Relaxed point defects in BaMoO4 (I41/a)

Each is one defect in a periodic cell, named by the atoms that it adds and removes. Nearby atoms may have rearranged, and its site needn't be the most stable one. Unless it was free, the lattice is the bulk crystal's, which may come from another functional.

O in place of one Ba atom (Ba9Mo10O41, charge -3, atomic moments summing to 0.8 μB), loosely relaxed in r2SCAN:
60
Lattice="8.4244 2.8081 -6.3783 -2.8081 8.4244 -6.3783 8.4244 2.8081 6.3783" pbc="T T T"
O 7.812 10.835 -10.167
O 4.698 10.498 -8.869
O 6.289 8.189 -8.829
Ba 8.482 6.857 -7.947
Mo 5.637 9.505 -7.824
O 6.748 4.909 -7.143
O 9.941 9.126 -7.06
O 6.94 10.412 -7.016
O 4.42 8.828 -6.695
O 10.146 6.419 -5.945
O 6.917 7.759 -5.882
O 12.324 13.234 -5.947
O 4.278 6.283 -5.785
O 1.346 7.753 -5.784
O 9.767 11.959 -5.812
Mo 0.065 6.885 -4.89
Mo 5.556 7.15 -4.887
Mo 11.336 7.077 -4.861
Mo 11.134 12.575 -4.863
Ba 2.886 4.187 -4.824
Ba 8.437 9.795 -4.845
Ba 2.736 9.85 -4.823
O 10.613 8.436 -3.966
O 11.859 11.218 -3.967
O 0.702 5.559 -3.882
O 4.917 8.474 -3.878
O 4.909 2.666 -3.84
O 11.944 5.752 -3.84
O 6.232 6.006 -3.786
O 6.373 11.377 -3.811
O 13.225 8.276 -2.759
O 9.247 11.375 -2.758
O 2.162 2.719 -2.686
O 3.506 5.732 -2.656
O 2.114 8.305 -2.655
O 9.348 6.348 -2.488
O 7.754 8.654 -2.452
O 8.427 4.21 -2.254
Ba 5.927 4.217 -1.798
Ba 10.928 4.203 -1.799
Mo 2.935 1.425 -1.739
Mo 2.811 7.019 -1.669
Mo 13.922 6.995 -1.738
Ba 11.238 9.826 -1.645
Ba 5.563 9.988 -1.57
Mo 8.408 7.341 -1.445
O 1.685 0.703 -0.766
O 4.253 2.079 -0.751
O 12.602 6.343 -0.75
O 4.106 7.719 -0.683
O 7.108 6.431 -0.635
O 9.626 8.02 -0.318
O 7.13 9.084 0.491
O 7.171 3.452 0.592
O 4.279 4.883 0.567
O 9.685 4.966 0.592
Ba 5.609 7.049 1.533
Mo 8.428 4.209 1.572
O 7.674 5.466 2.568
O 6.269 2.892 3.693

O in place of one Mo atom (Ba10Mo9O41, charge -2), loosely relaxed in r2SCAN:
60
Lattice="8.4244 2.8081 -6.3783 -2.8081 8.4244 -6.3783 8.4244 2.8081 6.3783" pbc="T T T"
O 7.738 11.065 -10.107
O 6.293 8.449 -8.973
Ba 8.448 6.949 -8.004
Mo 5.712 9.823 -8.013
O 7.044 10.464 -7.054
O 9.916 9.091 -6.975
O 4.407 9.251 -6.965
O 6.92 4.903 -6.949
O 9.935 6.321 -5.825
O 4.272 6.413 -5.78
O 6.941 7.646 -5.797
O 9.902 11.969 -5.782
O 12.557 13.31 -5.795
O 1.291 7.844 -5.698
Ba 2.68 4.172 -4.943
Ba 8.474 4.217 -4.791
Mo 0.023 7.022 -4.78
Mo 5.64 6.955 -4.806
Mo 11.234 7.016 -4.833
Mo 11.255 12.616 -4.82
Ba 8.38 9.746 -4.741
Ba 2.97 9.87 -4.706
O 6.26 5.574 -3.901
O 11.981 5.723 -3.881
O 10.64 8.396 -3.905
O 11.951 11.308 -3.854
O 4.989 2.665 -3.791
O 0.675 5.672 -3.816
O 5.038 8.245 -3.754
O 9.256 5.913 -2.837
O 9.047 11.374 -2.675
O 7.836 2.732 -2.585
O 2.19 2.772 -2.583
O 3.518 5.682 -2.56
O 2.153 8.238 -2.594
O 13.333 8.26 -2.619
O 7.935 8.29 -2.5
Mo 2.851 1.445 -1.625
Ba 5.712 4.226 -1.602
Ba 11.218 4.307 -1.636
Mo 2.816 6.967 -1.567
Mo 14.098 6.991 -1.621
Ba 5.747 9.706 -1.595
Ba 11.243 9.888 -1.629
Mo 8.647 6.902 -1.427
O 7.017 6.427 -0.791
O 4.207 2.049 -0.662
O 1.537 0.769 -0.648
O 12.769 6.454 -0.583
O 4.096 7.679 -0.565
O 9.68 8.173 -0.549
O 9.575 5.685 -0.252
O 4.064 4.861 0.482
O 7.084 9.205 0.663
O 6.672 3.975 1.141
Ba 5.782 6.775 1.551
O 7.93 4.106 1.906
O 8.387 2.799 2.309
O 7.561 4.965 3.096
O 6.163 2.657 4.019

O in place of one Mo atom (Ba10Mo9O41, charge -4), loosely relaxed in r2SCAN:
60
Lattice="8.4244 2.8081 -6.3783 -2.8081 8.4244 -6.3783 8.4244 2.8081 6.3783" pbc="T T T"
O 7.729 10.993 -10.09
O 6.336 8.474 -8.911
Ba 8.465 6.9 -8.022
Mo 5.719 9.841 -7.975
O 9.847 9.155 -7.081
O 6.894 4.89 -6.984
O 7.006 10.528 -6.985
O 4.408 9.267 -6.932
O 6.891 7.676 -5.82
O 9.971 11.924 -5.795
O 12.558 13.257 -5.813
O 4.263 6.393 -5.744
O 9.694 6.4 -5.711
O 1.334 7.748 -5.645
Ba 8.455 4.167 -4.818
Mo 0.019 6.958 -4.781
Mo 5.621 7.001 -4.789
Mo 11.081 7.021 -4.805
Ba 2.795 9.916 -4.834
Mo 11.29 12.571 -4.787
Ba 8.384 9.85 -4.612
O 5.081 2.755 -3.9
O 6.266 5.646 -3.861
O 11.903 5.702 -3.933
O 12.148 11.315 -3.87
O 0.689 5.632 -3.803
O 5.009 8.347 -3.802
O 10.595 8.416 -3.841
O 7.118 11.419 -3.012
O 9.287 5.868 -2.855
O 9.609 11.49 -2.85
O 7.826 2.734 -2.556
O 2.186 2.816 -2.606
O 3.486 5.71 -2.644
O 2.163 8.298 -2.641
O 13.188 8.26 -2.591
O 7.915 8.196 -2.49
Mo 2.681 1.219 -1.917
Ba 11.244 4.277 -1.656
Mo 14.123 6.998 -1.731
Ba 5.506 4.103 -1.577
Mo 2.788 6.987 -1.631
Ba 5.793 9.769 -1.574
Ba 11.226 9.91 -1.603
Mo 8.643 6.827 -1.429
O 4.074 1.901 -0.842
O 7.038 6.287 -0.809
O 12.835 6.343 -0.683
O 4.072 7.641 -0.607
O 1.679 0.682 -0.477
O 9.632 8.124 -0.522
O 9.625 5.616 -0.268
O 3.794 4.877 0.405
O 7.077 9.094 0.693
O 6.301 4.063 1.158
Ba 11.138 6.909 1.409
Ba 5.731 6.723 1.52
O 7.559 4.485 1.795
O 7.258 5.135 3.084
O 6.265 2.692 3.87

O in place of one Mo atom (Ba10Mo9O41, charge -6, atomic moments summing to 1.8 μB), loosely relaxed in r2SCAN:
60
Lattice="8.4244 2.8081 -6.3783 -2.8081 8.4244 -6.3783 8.4244 2.8081 6.3783" pbc="T T T"
O 7.696 11.328 -10.263
O 6.127 8.386 -9.061
Mo 5.559 9.764 -8.107
Ba 8.356 7.075 -8.034
O 7.034 10.389 -7.325
O 9.873 9.215 -7.06
O 4.305 9.147 -6.977
O 6.924 4.983 -6.892
O 1.305 7.817 -5.871
O 10.153 11.84 -5.92
O 4.288 6.292 -5.795
O 6.801 7.813 -5.776
O 9.755 6.295 -5.693
O 12.634 13.315 -5.704
Ba 8.3 10 -4.854
Ba 8.346 4.232 -4.751
Mo 5.552 7.02 -4.802
Mo 0.025 7.197 -4.812
Mo 11.277 12.604 -4.8
Mo 11.064 7.032 -4.742
Ba 3.118 10.257 -4.738
O 4.829 2.646 -3.898
O 6.312 5.741 -3.847
O 11.969 5.803 -3.834
O 4.843 8.26 -3.753
O 0.795 6.147 -3.65
O 10.383 8.312 -3.709
O 11.882 11.335 -3.743
O 6.382 11.272 -3.572
O 7.613 2.688 -2.655
O 9.236 5.643 -2.655
O 3.394 5.749 -2.691
O 7.73 8.574 -2.667
O 2.139 8.444 -2.591
O 13.325 8.29 -2.484
O 9.177 11.373 -2.528
O 2.255 2.767 -2.26
Mo 8.445 7.105 -1.842
Mo 2.763 7.062 -1.674
Ba 5.484 4.217 -1.608
Ba 11.223 4.221 -1.581
Ba 5.665 9.759 -1.552
Ba 11.267 9.785 -1.588
Mo 2.854 1.343 -1.442
Mo 13.977 6.99 -1.403
O 6.962 6.426 -1.064
O 4.114 7.641 -0.695
O 9.781 7.72 -0.736
O 1.557 0.616 -0.455
O 4.152 1.993 -0.456
O 12.573 6.284 -0.509
O 3.693 5.008 0.496
O 6.291 3.95 0.631
O 7.211 9.101 0.684
O 10.358 4.098 1.102
O 9.07 3.457 1.477
Ba 6.142 6.359 1.493
Ba 10.667 6.729 1.65
O 8.354 6.341 2.455
O 6.29 2.764 4.146

O in place of one Mo atom (Ba10Mo9O41, charge -1, atomic moments summing to 0.8 μB), loosely relaxed in r2SCAN:
60
Lattice="8.4244 2.8081 -6.3783 -2.8081 8.4244 -6.3783 8.4244 2.8081 6.3783" pbc="T T T"
O 7.763 11.083 -10.136
O 6.325 8.473 -8.983
Ba 8.459 6.945 -8.007
Mo 5.721 9.845 -8.036
O 7.035 10.551 -7.087
O 6.908 4.9 -6.973
O 9.916 9.111 -6.96
O 4.416 9.264 -6.992
O 9.935 6.303 -5.84
O 4.264 6.47 -5.772
O 1.297 7.745 -5.751
O 6.97 7.657 -5.797
O 9.897 11.968 -5.782
O 12.548 13.311 -5.79
Mo 11.225 7.035 -4.865
Ba 2.861 4.236 -4.781
Ba 8.461 4.194 -4.833
Mo 0.027 6.998 -4.777
Mo 5.656 6.978 -4.811
Ba 8.326 9.832 -4.792
Mo 11.263 12.588 -4.818
Ba 2.966 9.842 -4.719
O 5.58 11.215 -4.092
O 6.244 5.58 -3.907
O 11.946 5.738 -3.896
O 10.569 8.365 -3.905
O 11.965 11.275 -3.864
O 4.996 2.63 -3.775
O 0.698 5.663 -3.809
O 5.097 8.275 -3.746
O 9.115 5.82 -2.778
O 9.059 11.361 -2.668
O 7.819 2.718 -2.632
O 2.232 2.77 -2.555
O 2.161 8.242 -2.58
O 13.316 8.269 -2.628
O 3.552 5.701 -2.52
O 7.94 8.375 -2.461
Ba 11.304 4.324 -1.653
Mo 2.861 1.423 -1.605
Ba 5.698 4.162 -1.578
Mo 14.066 6.997 -1.623
Ba 5.662 9.803 -1.592
Ba 11.248 9.855 -1.646
Mo 8.525 6.941 -1.529
Mo 2.83 6.984 -1.533
O 6.983 6.395 -0.832
O 1.531 0.741 -0.656
O 4.214 2.004 -0.623
O 12.749 6.476 -0.561
O 9.771 7.938 -0.561
O 4.089 7.725 -0.53
O 9.576 5.829 -0.13
O 4.059 4.898 0.466
O 7.112 9.155 0.645
O 6.689 3.967 1.136
Ba 5.787 6.788 1.56
O 7.931 4.091 1.898
O 7.577 4.916 3.087
O 6.098 2.65 4.018

O in place of one Mo atom (Ba10Mo9O41, charge -3, atomic moments summing to 0.9 μB), loosely relaxed in r2SCAN:
60
Lattice="8.4244 2.8081 -6.3783 -2.8081 8.4244 -6.3783 8.4244 2.8081 6.3783" pbc="T T T"
O 7.76 11.077 -10.083
O 6.317 8.532 -8.953
Ba 8.399 6.935 -7.955
Mo 5.701 9.882 -7.99
O 9.918 9.125 -6.964
O 4.387 9.257 -6.98
O 7.029 10.546 -7.04
O 6.765 5.04 -6.749
O 10.026 6.31 -5.857
O 9.92 11.982 -5.772
O 4.207 6.475 -5.745
O 6.91 7.723 -5.732
O 1.26 7.89 -5.707
O 12.614 13.281 -5.749
Ba 2.79 4.171 -5.018
Ba 8.462 4.254 -4.797
Mo 5.618 6.939 -4.793
Mo 0.031 7.027 -4.761
Mo 11.275 7.017 -4.813
Ba 8.395 9.75 -4.75
Mo 11.275 12.624 -4.81
Ba 2.948 9.82 -4.687
O 5.763 10.838 -4.315
O 6.227 5.555 -3.88
O 11.967 5.656 -3.913
O 10.548 8.368 -3.947
O 4.995 2.677 -3.789
O 0.716 5.697 -3.799
O 11.934 11.31 -3.826
O 4.989 8.158 -3.676
O 9.203 5.917 -2.796
O 12.978 8.225 -2.68
O 9.021 11.387 -2.675
O 2.159 2.756 -2.633
O 7.807 2.761 -2.593
O 2.151 8.245 -2.595
O 3.499 5.644 -2.532
O 7.926 8.297 -2.451
Mo 14.244 7.192 -1.793
Mo 2.823 1.463 -1.634
Ba 5.705 4.246 -1.596
Ba 11.305 4.412 -1.625
Mo 2.815 6.966 -1.57
Ba 5.732 9.675 -1.567
Ba 11.192 9.836 -1.623
Mo 8.617 6.899 -1.368
O 1.489 0.786 -0.68
O 4.183 2.076 -0.68
O 6.987 6.426 -0.73
O 12.862 6.486 -0.727
O 4.078 7.675 -0.553
O 9.604 8.187 -0.458
O 9.57 5.686 -0.217
O 4.148 4.862 0.544
O 7.063 9.222 0.717
O 7.147 3.621 0.778
O 8.263 3.656 1.55
Ba 5.775 6.793 1.701
O 7.061 5.318 3.426
O 6.328 2.76 3.957

O in place of one Mo atom (Ba10Mo9O41, charge -5, atomic moments summing to 0.9 μB), loosely relaxed in r2SCAN:
60
Lattice="8.4244 2.8081 -6.3783 -2.8081 8.4244 -6.3783 8.4244 2.8081 6.3783" pbc="T T T"
O 7.686 11.33 -10.229
O 6.122 8.408 -9.093
Mo 5.546 9.749 -8.12
Ba 8.393 7.113 -8.004
O 6.972 10.386 -7.303
O 9.854 9.256 -7.06
O 4.336 9.118 -6.983
O 6.836 4.985 -6.837
O 10.144 11.871 -5.932
O 4.27 6.315 -5.828
O 1.311 7.795 -5.833
O 6.799 7.802 -5.801
O 9.766 6.256 -5.689
O 12.632 13.324 -5.73
Mo 5.544 7.022 -4.828
Mo 0.026 7.195 -4.773
Ba 8.298 10.003 -4.826
Ba 3.105 10.245 -4.786
Mo 11.288 12.596 -4.806
Ba 8.362 4.221 -4.735
Mo 11.073 7.014 -4.749
O 4.851 2.631 -3.893
O 6.306 5.741 -3.879
O 11.993 5.815 -3.81
O 4.871 8.266 -3.765
O 11.872 11.315 -3.75
O 10.395 8.293 -3.719
O 0.779 6.147 -3.597
O 6.384 11.283 -3.555
O 7.6 2.627 -2.687
O 3.383 5.792 -2.695
O 9.217 5.59 -2.63
O 2.158 8.504 -2.569
O 7.802 8.588 -2.624
O 13.353 8.241 -2.52
O 9.177 11.39 -2.525
O 2.267 2.812 -2.247
Mo 8.459 7.073 -1.836
Mo 2.759 7.096 -1.667
Ba 5.441 4.229 -1.633
Ba 11.208 4.217 -1.564
Ba 5.707 9.722 -1.559
Ba 11.185 9.78 -1.591
Mo 2.833 1.357 -1.444
Mo 13.991 7.018 -1.421
O 6.948 6.428 -1.096
O 9.826 7.648 -0.749
O 4.109 7.654 -0.679
O 1.516 0.624 -0.484
O 12.675 6.333 -0.469
O 4.131 1.976 -0.437
O 3.695 4.987 0.482
O 6.296 3.931 0.589
O 7.231 9.101 0.702
O 10.348 4.083 1.112
Ba 6.178 6.331 1.436
O 9.079 3.437 1.494
Ba 10.627 6.71 1.674
O 8.335 6.346 2.5
O 6.302 2.895 4.065

O in place of one Mo atom (Ba10Mo9O41, charge +1, atomic moments summing to 0.9 μB), loosely relaxed in r2SCAN:
60
Lattice="8.4244 2.8081 -6.3783 -2.8081 8.4244 -6.3783 8.4244 2.8081 6.3783" pbc="T T T"
O 7.751 11.108 -10.171
O 6.247 8.466 -8.966
Ba 8.418 6.989 -7.956
Mo 5.655 9.818 -7.985
O 7.012 10.469 -7.059
O 6.921 4.856 -6.99
O 9.964 9.097 -6.983
O 4.344 9.232 -6.943
O 9.954 6.341 -5.778
O 4.311 6.391 -5.755
O 1.312 7.641 -5.755
O 6.934 7.703 -5.782
O 9.869 12.017 -5.782
O 12.515 13.311 -5.78
Ba 8.428 4.209 -4.788
Mo -0.007 6.987 -4.773
Mo 11.268 7.006 -4.798
Mo 5.631 7.051 -4.778
Ba 8.462 9.825 -4.833
Mo 11.203 12.651 -4.795
Ba 2.821 4.247 -4.734
Ba 2.806 9.789 -4.739
O 4.949 2.73 -3.793
O 0.637 5.661 -3.782
O 6.303 5.741 -3.796
O 11.911 5.697 -3.794
O 10.617 8.328 -3.817
O 4.989 8.375 -3.784
O 11.853 11.327 -3.816
O 7.785 2.704 -2.585
O 9.061 5.71 -2.578
O 3.546 5.753 -2.589
O 2.076 8.292 -2.588
O 13.453 8.286 -2.641
O 7.818 8.389 -2.586
O 9.03 11.373 -2.635
O 2.179 2.807 -2.508
Mo 2.82 1.443 -1.586
Ba 5.659 4.203 -1.608
Ba 11.198 4.224 -1.61
Mo 2.809 7.021 -1.596
Mo 8.389 7.028 -1.605
Mo 14.037 6.982 -1.586
Ba 11.233 9.825 -1.598
Ba 5.632 9.857 -1.583
O 7.014 6.401 -0.689
O 1.507 0.758 -0.616
O 4.169 2.031 -0.6
O 12.682 6.4 -0.605
O 9.699 7.599 -0.554
O 4.075 7.756 -0.601
O 4.171 4.839 0.59
O 7.112 9.147 0.602
O 7.421 3.518 0.802
O 9.338 4.942 0.8
Ba 5.577 7.031 1.545
O 8.399 4.198 1.605
O 9.121 3.227 2.398
O 7.696 5.167 2.45
O 6.251 2.805 3.874

Ba in place of one O atom (Ba11Mo10O39, charge -2), loosely relaxed in r2SCAN:
60
Lattice="8.4244 2.8081 -6.3783 -2.8081 8.4244 -6.3783 8.4244 2.8081 6.3783" pbc="T T T"
O 7.778 11.15 -10.382
O 5.861 8.101 -8.827
Mo 5.673 9.836 -8.251
Ba 8.222 7.24 -7.802
O 4.017 9.611 -7.351
O 7.394 9.994 -7.434
O 10.28 9.024 -7.084
O 6.851 4.866 -6.991
O 1.347 7.66 -5.872
O 9.889 12.139 -5.921
O 4.203 6.266 -5.681
O 9.911 6.496 -5.685
O 12.611 13.384 -5.741
O 6.804 7.346 -5.376
Ba 5.825 9.738 -5.309
Mo 0.014 6.99 -4.911
Mo 11.217 12.701 -4.882
Ba 2.759 4.177 -4.784
Ba 8.386 4.374 -4.753
Ba 9.071 9.9 -4.818
Mo 11.283 6.998 -4.69
Ba 2.521 9.8 -4.691
Mo 5.38 6.685 -4.4
O 11.686 11.205 -4.046
O 5 2.695 -3.758
O 0.622 5.733 -3.824
O 11.811 5.601 -3.732
O 10.728 8.36 -3.692
O 6.342 5.482 -3.478
O 4.671 8.196 -3.492
O 3.717 5.841 -2.832
O 9.196 5.995 -2.675
O 13.268 8.132 -2.65
O 7.769 8.564 -2.663
O 9.055 11.441 -2.608
O 2.068 2.832 -2.534
O 1.983 8.333 -2.539
O 8.253 3.186 -2.327
Mo 2.981 7.094 -1.756
Mo 8.414 7.214 -1.67
Mo 2.717 1.485 -1.596
Ba 10.953 4.098 -1.607
Mo 13.999 6.934 -1.58
Ba 5.608 9.892 -1.559
Ba 11.503 9.99 -1.564
Ba 5.857 3.944 -1.399
O 7.124 6.448 -0.738
O 1.413 0.776 -0.625
O 12.704 6.307 -0.551
O 4.169 7.802 -0.641
O 9.668 7.834 -0.584
O 3.952 2.128 -0.507
O 7.12 9.098 0.508
O 4.213 4.767 0.715
O 9.795 4.833 0.741
O 7.08 3.44 1.03
Ba 5.628 6.968 1.584
Mo 8.363 4.522 1.759
O 7.628 5.663 2.92
O 6.245 2.753 3.887

Ba in place of one O atom (Ba11Mo10O39, charge -1, atomic moments summing to 2.6 μB), loosely relaxed in r2SCAN:
60
Lattice="8.4244 2.8081 -6.3783 -2.8081 8.4244 -6.3783 8.4244 2.8081 6.3783" pbc="T T T"
O 7.662 11.054 -10.201
O 6.068 8.317 -9.079
Mo 5.712 9.856 -8.224
Ba 8.212 7.19 -7.801
O 7.31 10.113 -7.261
O 10.263 8.984 -7.181
O 4.276 9.398 -7.129
O 6.863 4.834 -6.949
O 10.017 12.097 -5.939
O 1.24 7.701 -5.795
O 4.133 6.267 -5.705
O 9.895 6.512 -5.67
O 12.674 13.347 -5.641
O 6.704 7.508 -5.478
Ba 5.913 9.926 -5.07
Ba 9.197 9.844 -4.907
Ba 2.737 4.155 -4.804
Ba 8.426 4.355 -4.772
Mo -0.032 6.97 -4.8
Ba 2.565 9.826 -4.754
Mo 11.254 12.687 -4.824
Mo 11.266 6.962 -4.663
Mo 5.362 6.709 -4.455
O 11.717 11.227 -3.93
O 4.954 2.673 -3.755
O 11.803 5.547 -3.752
O 0.664 5.707 -3.781
O 6.38 5.5 -3.606
O 10.741 8.309 -3.635
O 4.686 8.261 -3.546
O 3.775 5.854 -2.862
O 9.173 5.959 -2.678
O 7.804 8.606 -2.74
O 8.962 11.434 -2.715
O 13.264 8.193 -2.588
O 1.983 8.323 -2.605
O 2.057 2.871 -2.5
O 8.011 3.043 -2.474
Mo 2.973 7.085 -1.816
Mo 8.394 7.237 -1.738
Mo 2.717 1.477 -1.648
Ba 11.042 4.175 -1.551
Mo 14.016 6.951 -1.579
Ba 5.781 4.083 -1.452
Ba 5.6 9.86 -1.463
Ba 11.373 9.937 -1.492
O 7.037 6.551 -0.849
O 1.454 0.774 -0.624
O 4.038 2.065 -0.631
O 12.724 6.289 -0.565
O 4.12 7.775 -0.649
O 9.635 7.819 -0.617
O 7.102 9.075 0.59
O 4.161 4.73 0.711
O 9.925 4.616 0.848
O 7.057 3.514 0.901
Ba 5.626 6.905 1.551
Mo 8.344 4.609 1.757
O 7.546 5.65 2.985
O 6.249 2.767 3.878

Mo in place of one O atom (Ba10Mo11O39, charge +2), loosely relaxed in r2SCAN:
60
Lattice="8.4244 2.8081 -6.3783 -2.8081 8.4244 -6.3783 8.4244 2.8081 6.3783" pbc="T T T"
O 7.775 11.066 -10.099
O 6.355 8.448 -8.974
Mo 5.586 9.796 -8.146
Ba 8.406 6.934 -7.967
O 10.079 9.03 -7.029
O 4.238 9.159 -6.998
O 6.895 10.548 -6.961
O 6.9 4.906 -6.922
O 6.714 8.08 -5.753
O 4.315 6.429 -5.666
O 9.848 6.473 -5.723
O 1.252 7.596 -5.738
O 10.071 11.98 -5.749
O 12.609 13.385 -5.714
Mo 5.56 9.944 -5.585
Ba 2.799 4.232 -4.761
Ba 8.5 4.255 -4.773
Mo 11.217 7.057 -4.771
Ba 8.775 9.854 -4.794
Mo -0.047 6.929 -4.734
Mo 5.556 7.143 -4.7
Ba 2.37 9.803 -4.703
Mo 11.32 12.706 -4.723
O 4.943 8.782 -3.977
O 4.963 2.779 -3.784
O 0.629 5.6 -3.777
O 6.387 5.927 -3.782
O 10.675 8.414 -3.778
O 11.741 5.719 -3.749
O 12.012 11.439 -3.678
O 3.701 5.939 -2.741
O 7.732 2.742 -2.645
O 2.14 2.765 -2.598
O 7.71 8.338 -2.599
O 13.379 8.317 -2.563
O 9.075 11.354 -2.615
O 9.066 5.721 -2.546
O 2.125 8.352 -2.499
Mo 2.8 1.443 -1.632
Ba 5.628 4.207 -1.591
Mo 2.896 7.049 -1.601
Mo 8.37 7.029 -1.587
Mo 14.037 7.017 -1.557
Ba 11.21 9.809 -1.551
Ba 11.259 4.27 -1.515
Ba 5.616 9.917 -1.538
O 1.488 0.795 -0.64
O 4.087 2.108 -0.625
O 7.094 6.303 -0.583
O 12.697 6.444 -0.554
O 4.164 7.735 -0.579
O 9.674 7.674 -0.584
O 7.183 3.081 0.557
O 4.17 4.786 0.633
O 7.049 9.128 0.654
O 9.881 4.744 0.765
Mo 8.493 4.046 1.565
Ba 5.621 6.948 1.612
O 7.746 4.994 2.836
O 6.17 2.807 3.893

Mo in place of one O atom (Ba10Mo11O39, charge -2), loosely relaxed in r2SCAN:
60
Lattice="8.4244 2.8081 -6.3783 -2.8081 8.4244 -6.3783 8.4244 2.8081 6.3783" pbc="T T T"
O 7.665 11.062 -10.092
O 6.318 8.436 -8.944
Mo 5.589 9.886 -8.155
Ba 8.271 7.036 -7.833
O 6.98 10.654 -7.137
O 6.954 4.832 -6.987
O 4.279 9.11 -7.007
O 9.999 9.09 -6.869
O 10.144 11.994 -5.826
O 9.901 6.397 -5.734
O 1.174 7.668 -5.735
O 12.651 13.353 -5.741
Mo 5.662 10.048 -5.633
O 4.074 6.455 -5.496
O 6.899 8.302 -5.545
Ba 8.43 4.266 -4.754
Mo 11.238 7.037 -4.762
Ba 2.777 4.205 -4.724
Mo -0.097 6.96 -4.732
Mo 5.567 7.094 -4.739
Ba 2.599 9.79 -4.747
Ba 8.746 9.957 -4.693
Mo 11.36 12.681 -4.74
O 4.917 8.829 -4.073
O 6.472 5.805 -3.865
O 4.905 2.708 -3.811
O 0.567 5.613 -3.785
O 11.841 5.705 -3.778
O 11.95 11.298 -3.783
O 10.624 8.323 -3.716
O 7.519 2.661 -2.81
O 2.07 8.206 -2.563
O 13.371 8.298 -2.602
O 2.084 2.798 -2.484
O 3.477 5.669 -2.517
O 9.157 5.756 -2.543
O 7.803 8.401 -2.524
O 9.133 11.428 -2.513
Ba 5.664 4.263 -1.671
Ba 5.584 9.875 -1.714
Mo 14.066 6.987 -1.606
Mo 8.444 7.055 -1.571
Mo 2.771 1.479 -1.54
Ba 11.303 4.276 -1.507
Mo 2.833 6.979 -1.537
Ba 11.332 9.811 -1.469
O 1.47 0.743 -0.59
O 7.136 6.351 -0.601
O 4.189 7.688 -0.628
O 4.043 2.185 -0.537
O 12.736 6.494 -0.539
O 9.723 7.712 -0.538
O 7.259 3.296 0.19
O 7.033 9.132 0.626
O 4.152 4.877 0.651
O 9.977 4.804 0.766
Mo 8.476 4.013 1.444
Ba 5.721 6.913 1.64
O 7.657 4.865 2.843
O 6.066 2.667 3.938

Mo in place of one O atom (Ba10Mo11O39, charge +3, atomic moments summing to 0.8 μB), loosely relaxed in r2SCAN:
60
Lattice="8.4244 2.8081 -6.3783 -2.8081 8.4244 -6.3783 8.4244 2.8081 6.3783" pbc="T T T"
O 7.826 11.052 -10.107
O 6.356 8.407 -8.932
Mo 5.589 9.763 -8.122
Ba 8.41 6.912 -7.983
O 10.283 8.977 -7.247
O 6.96 4.833 -6.968
O 4.197 9.202 -6.968
O 6.894 10.438 -6.888
O 4.382 6.364 -5.717
O 9.78 6.634 -5.679
O 1.275 7.6 -5.739
O 10.1 11.888 -5.716
O 12.606 13.384 -5.684
O 6.565 8.07 -5.549
Mo 5.472 9.887 -5.536
Ba 8.778 9.749 -4.894
Ba 2.819 4.235 -4.804
Ba 8.553 4.266 -4.772
Mo 11.213 7.095 -4.754
Mo -0.015 6.908 -4.741
Ba 2.257 9.883 -4.734
Mo 11.313 12.7 -4.706
Mo 5.427 7.026 -4.524
O 4.828 8.875 -4.001
O 6.41 5.753 -3.888
O 4.92 2.77 -3.792
O 0.706 5.619 -3.76
O 10.785 8.545 -3.837
O 11.602 5.728 -3.713
O 12.049 11.524 -3.585
O 4.006 6.372 -3.017
O 2.117 2.752 -2.671
O 8.927 11.262 -2.711
O 7.831 2.759 -2.601
O 9.005 5.703 -2.469
O 7.452 8.14 -2.456
O 13.345 8.33 -2.494
O 2.17 8.536 -2.416
Mo 2.797 1.419 -1.729
Mo 3.014 7.192 -1.699
Ba 5.668 4.154 -1.609
Mo 14.041 7.001 -1.555
Ba 11.213 4.244 -1.494
Ba 11.187 9.845 -1.545
Ba 5.623 10.002 -1.499
Mo 8.309 6.951 -1.448
O 4.154 2.03 -0.787
O 1.516 0.859 -0.651
O 9.653 7.706 -0.584
O 4.203 7.799 -0.563
O 12.74 6.339 -0.543
O 7.212 6.072 -0.323
O 7.2 3.062 0.517
O 4.217 4.649 0.647
O 9.854 4.783 0.743
O 7.077 9.081 0.661
Mo 8.411 4.173 1.504
Ba 5.553 6.947 1.666
O 7.673 5.152 2.738
O 6.196 2.877 3.79

Mo in place of one O atom (Ba10Mo11O39, charge +1, atomic moments summing to 0.8 μB), loosely relaxed in r2SCAN:
60
Lattice="8.4244 2.8081 -6.3783 -2.8081 8.4244 -6.3783 8.4244 2.8081 6.3783" pbc="T T T"
O 7.734 11.08 -10.115
O 6.358 8.469 -8.974
Mo 5.595 9.818 -8.119
Ba 8.377 6.941 -7.958
O 10.071 9.018 -7
O 4.273 9.07 -6.988
O 6.935 10.602 -7.018
O 6.894 4.882 -6.904
O 6.779 8.027 -5.771
O 10.073 12.014 -5.794
O 4.344 6.352 -5.682
O 9.857 6.449 -5.722
O 1.248 7.622 -5.733
O 12.63 13.368 -5.714
Mo 5.624 9.899 -5.573
Ba 2.786 4.228 -4.754
Mo 11.223 7.049 -4.772
Ba 8.785 9.887 -4.805
Ba 8.468 4.256 -4.745
Mo -0.056 6.951 -4.738
Mo 5.559 7.141 -4.725
Ba 2.464 9.822 -4.714
Mo 11.318 12.703 -4.742
O 4.817 8.645 -3.927
O 4.962 2.774 -3.797
O 0.608 5.61 -3.786
O 11.77 5.718 -3.756
O 10.67 8.392 -3.767
O 6.402 5.984 -3.715
O 11.954 11.383 -3.732
O 3.638 5.86 -2.701
O 7.666 2.733 -2.632
O 9.084 5.757 -2.557
O 13.4 8.323 -2.573
O 7.754 8.404 -2.598
O 9.072 11.386 -2.607
O 2.155 2.802 -2.549
O 2.067 8.296 -2.529
Mo 2.804 1.462 -1.604
Ba 5.647 4.217 -1.579
Mo 2.869 7.027 -1.608
Mo 14.032 7.017 -1.555
Mo 8.376 7.064 -1.602
Ba 5.618 9.915 -1.577
Ba 11.246 4.271 -1.528
Ba 11.226 9.816 -1.541
O 1.488 0.803 -0.618
O 4.104 2.112 -0.604
O 7.083 6.359 -0.611
O 12.675 6.465 -0.57
O 4.153 7.734 -0.612
O 9.67 7.694 -0.579
O 7.206 3.14 0.523
O 4.172 4.803 0.638
O 7.056 9.141 0.632
O 9.895 4.79 0.765
Mo 8.504 4.049 1.551
Ba 5.629 6.967 1.611
O 7.755 4.94 2.884
O 6.142 2.776 3.929
